Relaxed structures: P213 FeSi(100) on P63/mmc MoTe2(0001)

3 cells of FeSi(100) on 5 of MoTe2(0001), with [011] along [1-100]; the film is strained by −1.3% and −5.0% in the plane and +2.9% along its normal. The learned potential PET-MAD placed the film on the substrate, for up to three pairs of terminations. DFT then relaxed up to 6 Å on each side of the interface, with the rest of the substrate held and the rest of the film rigid, and the same atoms of each slab alone.

The interface (66 Fe, 20 Mo, 66 Si and 40 Te atoms), relaxed in r2SCAN+rVV10:
192
Lattice="0 6.1415 0 -8.8645 -3.0708 0 0 0 64" pbc="T T F"
Te -7.097 -2.047 6.641
Te -5.324 1.024 6.641
Te -1.778 1.024 6.641
Te -3.551 4.094 6.641
Te -0.005 4.094 6.641
Mo -5.326 -1.023 8.43
Mo -7.099 2.048 8.43
Mo -3.553 2.048 8.43
Mo -0.007 2.048 8.43
Mo -1.78 5.119 8.43
Te -7.098 -2.047 10.224
Te -5.325 1.024 10.224
Te -1.779 1.024 10.224
Te -3.552 4.094 10.224
Te -0.006 4.094 10.224
Te -5.319 -1.024 13.702
Te -7.092 2.047 13.702
Te -3.546 2.047 13.702
Te 0 2.047 13.702
Te -1.773 5.118 13.702
Mo -7.092 -2.047 15.497
Mo -5.319 1.024 15.497
Mo -1.773 1.024 15.497
Mo -3.546 4.094 15.497
Mo 0 4.094 15.497
Te -5.319 -1.024 17.293
Te -7.092 2.047 17.293
Te -3.546 2.047 17.293
Te 0 2.047 17.293
Te -1.773 5.118 17.293
Te -7.092 -2.047 20.822
Te -5.319 1.024 20.822
Te -1.773 1.024 20.822
Te -3.546 4.094 20.822
Te 0 4.094 20.822
Mo -5.319 -1.024 22.617
Mo -7.092 2.047 22.617
Mo -3.546 2.047 22.617
Mo 0 2.047 22.617
Mo -1.773 5.118 22.617
Te -7.092 -2.047 24.412
Te -5.319 1.024 24.412
Te -1.773 1.024 24.412
Te -3.546 4.094 24.412
Te 0 4.094 24.412
Te -5.327 -1.035 27.814
Te -7.13 2.034 27.869
Te -3.509 2.048 27.873
Te -0.028 2.078 27.961
Te -1.732 5.164 27.961
Mo -5.325 1.023 29.601
Mo -3.572 4.109 29.634
Mo -7.067 -2.063 29.652
Mo -8.833 1.036 29.775
Mo -1.793 1.06 29.775
Te -5.318 -1 31.36
Te -8.768 -1.043 31.544
Te -6.964 2.072 31.502
Te -3.681 2.115 31.474
Te -1.845 5.127 31.513
Fe -5.258 2.122 33.68
Fe -8.213 -0.964 33.942
Fe -2.227 5.152 33.925
Si -6.158 -1.875 33.998
Si -3.151 1.096 34.073
Si -0.209 4.203 34.106
Si -3.845 3.737 34.643
Si -6.742 0.649 34.686
Si -0.844 0.644 34.709
Fe -4.671 -0.325 34.949
Fe -7.611 2.736 34.95
Fe -1.754 2.728 34.963
Fe -3.816 1.947 36.12
Fe -6.747 -1.142 36.173
Si -8.793 -0.304 36.227
Si -2.875 -0.31 36.229
Si -5.842 2.784 36.227
Fe -0.831 4.994 36.196
Si -8.211 -2.786 37.065
Si -5.259 0.289 37.059
Si -2.305 3.351 37.073
Fe -7.401 1.24 37.17
Fe -1.508 1.24 37.17
Fe -4.452 4.316 37.163
Fe -8.236 -0.977 38.398
Fe -5.277 2.096 38.39
Fe -2.328 5.166 38.402
Si -6.207 -1.84 38.496
Si -3.256 1.232 38.499
Si -0.296 4.302 38.498
Si -6.769 0.662 39.305
Si -0.859 0.662 39.305
Si -3.814 3.733 39.305
Fe -4.629 -0.308 39.407
Fe -7.584 2.763 39.407
Fe -1.674 2.763 39.407
Fe -6.768 -1.147 40.647
Fe -3.813 1.924 40.647
Fe -0.859 4.995 40.647
Si -8.799 -0.286 40.772
Si -2.889 -0.286 40.772
Si -5.844 2.784 40.772
Si -8.234 -2.788 41.569
Si -5.279 0.282 41.569
Si -2.325 3.353 41.569
Fe -7.418 1.254 41.67
Fe -1.508 1.254 41.67
Fe -4.463 4.324 41.67
Fe -8.234 -0.98 42.91
Fe -5.279 2.091 42.91
Fe -2.324 5.161 42.91
Si -6.202 -1.842 43.036
Si -3.247 1.229 43.036
Si -0.292 4.3 43.036
Si -6.769 0.662 43.831
Si -0.859 0.662 43.831
Si -3.814 3.733 43.831
Fe -4.629 -0.308 43.933
Fe -7.584 2.763 43.933
Fe -1.674 2.763 43.933
Fe -6.768 -1.147 45.173
Fe -3.813 1.924 45.173
Fe -0.859 4.995 45.173
Si -8.799 -0.286 45.298
Si -2.889 -0.286 45.298
Si -5.844 2.784 45.298
Si -8.234 -2.788 46.095
Si -5.279 0.282 46.095
Si -2.325 3.353 46.095
Fe -7.418 1.254 46.197
Fe -1.508 1.254 46.197
Fe -4.463 4.324 46.197
Fe -8.234 -0.98 47.436
Fe -5.279 2.091 47.436
Fe -2.324 5.161 47.436
Si -6.202 -1.842 47.563
Si -3.247 1.229 47.563
Si -0.292 4.3 47.563
Si -6.769 0.662 48.358
Si -0.859 0.662 48.358
Si -3.814 3.733 48.358
Fe -4.629 -0.308 48.459
Fe -7.584 2.763 48.459
Fe -1.674 2.763 48.459
Fe -6.768 -1.147 49.699
Fe -3.813 1.924 49.699
Fe -0.859 4.995 49.699
Si -8.799 -0.286 49.825
Si -2.889 -0.286 49.825
Si -5.844 2.784 49.825
Si -8.234 -2.788 50.622
Si -5.279 0.282 50.622
Si -2.325 3.353 50.622
Fe -7.418 1.254 50.723
Fe -1.508 1.254 50.723
Fe -4.463 4.324 50.723
Fe -8.234 -0.98 51.962
Fe -5.279 2.091 51.962
Fe -2.324 5.161 51.962
Si -6.202 -1.842 52.089
Si -3.247 1.229 52.089
Si -0.292 4.3 52.089
Si -6.765 0.659 52.877
Si -0.856 0.659 52.877
Si -3.81 3.73 52.877
Fe -4.632 -0.308 52.977
Fe -7.587 2.763 52.977
Fe -1.678 2.763 52.977
Fe -6.757 -1.157 54.208
Fe -3.802 1.913 54.208
Fe -0.847 4.984 54.208
Si -8.788 -0.298 54.314
Si -2.878 -0.298 54.314
Si -5.833 2.773 54.314
Si -8.219 -2.803 55.163
Si -5.264 0.268 55.163
Fe -7.404 1.23 55.197
Fe -1.494 1.23 55.197
Si -2.309 3.339 55.163
Fe -4.449 4.3 55.197
Fe -8.23 -0.938 56.431
Fe -5.275 2.133 56.431
Fe -2.32 5.204 56.431
Si -6.181 -1.826 56.679
Si -3.227 1.245 56.679
Si -0.272 4.315 56.679
Fe -4.646 -0.343 57.343
Fe -7.601 2.728 57.343
Fe -1.691 2.728 57.343
Si -6.731 0.613 57.384
Si -0.821 0.613 57.384
Si -3.776 3.684 57.384

The strained slab of P213 FeSi(100) alone (66 Fe and 66 Si atoms), relaxed in r2SCAN+rVV10:
132
Lattice="0 6.1415 0 -8.8645 -3.0708 0 0 0 38.4" pbc="T T F"
Si -6.164 -1.893 7.487
Fe -8.226 -0.951 7.537
Si -3.209 1.178 7.487
Fe -5.272 2.12 7.537
Si -0.255 4.249 7.487
Fe -2.317 5.191 7.537
Si -6.811 0.652 8.239
Si -0.902 0.652 8.239
Si -3.857 3.723 8.239
Fe -4.684 -0.309 8.452
Fe -7.639 2.762 8.452
Fe -1.729 2.762 8.452
Fe -6.752 -1.155 9.68
Si -8.796 -0.293 9.737
Si -2.886 -0.293 9.737
Fe -3.797 1.916 9.68
Si -5.841 2.777 9.737
Fe -0.842 4.987 9.68
Si -8.22 -2.789 10.583
Si -5.266 0.281 10.583
Si -2.311 3.352 10.583
Fe -7.412 1.244 10.678
Fe -1.503 1.244 10.678
Fe -4.458 4.315 10.678
Fe -8.24 -0.979 11.909
Fe -5.285 2.092 11.909
Fe -2.33 5.163 11.909
Si -6.212 -1.844 12.012
Si -3.257 1.227 12.012
Si -0.302 4.298 12.012
Si -6.774 0.659 12.818
Si -0.864 0.659 12.818
Si -3.819 3.73 12.818
Fe -4.635 -0.311 12.92
Fe -7.59 2.76 12.92
Fe -1.68 2.76 12.92
Fe -6.774 -1.15 14.16
Fe -3.819 1.92 14.16
Fe -0.864 4.991 14.16
Si -8.805 -0.29 14.285
Si -2.895 -0.29 14.285
Si -5.85 2.781 14.285
Si -8.24 -2.792 15.082
Si -5.285 0.279 15.082
Si -2.33 3.35 15.082
Fe -7.424 1.25 15.184
Fe -1.514 1.25 15.184
Fe -4.469 4.321 15.184
Fe -8.239 -0.983 16.423
Fe -5.284 2.087 16.423
Fe -2.33 5.158 16.423
Si -6.208 -1.845 16.55
Si -3.253 1.225 16.55
Si -0.298 4.296 16.55
Si -6.774 0.659 17.345
Si -0.864 0.659 17.345
Si -3.819 3.73 17.345
Fe -4.635 -0.311 17.446
Fe -7.59 2.76 17.446
Fe -1.68 2.76 17.446
Fe -6.774 -1.15 18.686
Fe -3.819 1.92 18.686
Fe -0.864 4.991 18.686
Si -8.805 -0.29 18.812
Si -2.895 -0.29 18.812
Si -5.85 2.781 18.812
Si -8.24 -2.792 19.609
Si -5.285 0.279 19.609
Si -2.33 3.35 19.609
Fe -7.424 1.25 19.71
Fe -1.514 1.25 19.71
Fe -4.469 4.321 19.71
Fe -8.239 -0.983 20.949
Fe -5.284 2.087 20.949
Fe -2.33 5.158 20.949
Si -6.208 -1.845 21.076
Si -3.253 1.225 21.076
Si -0.298 4.296 21.076
Si -6.774 0.659 21.871
Si -0.864 0.659 21.871
Si -3.819 3.73 21.871
Fe -4.635 -0.311 21.973
Fe -7.59 2.76 21.973
Fe -1.68 2.76 21.973
Fe -6.774 -1.15 23.212
Fe -3.819 1.92 23.212
Fe -0.864 4.991 23.212
Si -8.805 -0.29 23.338
Si -2.895 -0.29 23.338
Si -5.85 2.781 23.338
Si -8.24 -2.792 24.135
Si -5.285 0.279 24.135
Si -2.33 3.35 24.135
Fe -7.424 1.25 24.237
Fe -1.514 1.25 24.237
Fe -4.469 4.321 24.237
Fe -8.239 -0.983 25.476
Fe -5.284 2.087 25.476
Fe -2.33 5.158 25.476
Si -6.208 -1.845 25.602
Si -3.253 1.225 25.602
Si -0.298 4.296 25.602
Si -6.771 0.656 26.39
Si -0.861 0.656 26.39
Si -3.816 3.726 26.39
Fe -4.638 -0.311 26.49
Fe -7.593 2.76 26.49
Fe -1.683 2.76 26.49
Fe -6.763 -1.161 27.721
Fe -3.808 1.91 27.721
Fe -0.853 4.981 27.721
Si -8.794 -0.301 27.827
Si -2.884 -0.301 27.827
Si -5.839 2.77 27.827
Si -8.224 -2.806 28.676
Si -5.269 0.264 28.676
Fe -7.409 1.226 28.71
Fe -1.5 1.226 28.71
Si -2.314 3.335 28.676
Fe -4.455 4.297 28.71
Fe -8.235 -0.941 29.945
Fe -5.28 2.13 29.945
Fe -2.325 5.2 29.945
Si -6.187 -1.83 30.192
Si -3.232 1.241 30.192
Si -0.277 4.312 30.192
Fe -4.651 -0.346 30.856
Si -6.736 0.609 30.897
Si -0.827 0.609 30.897
Fe -7.606 2.724 30.856
Fe -1.697 2.724 30.856
Si -3.781 3.68 30.897
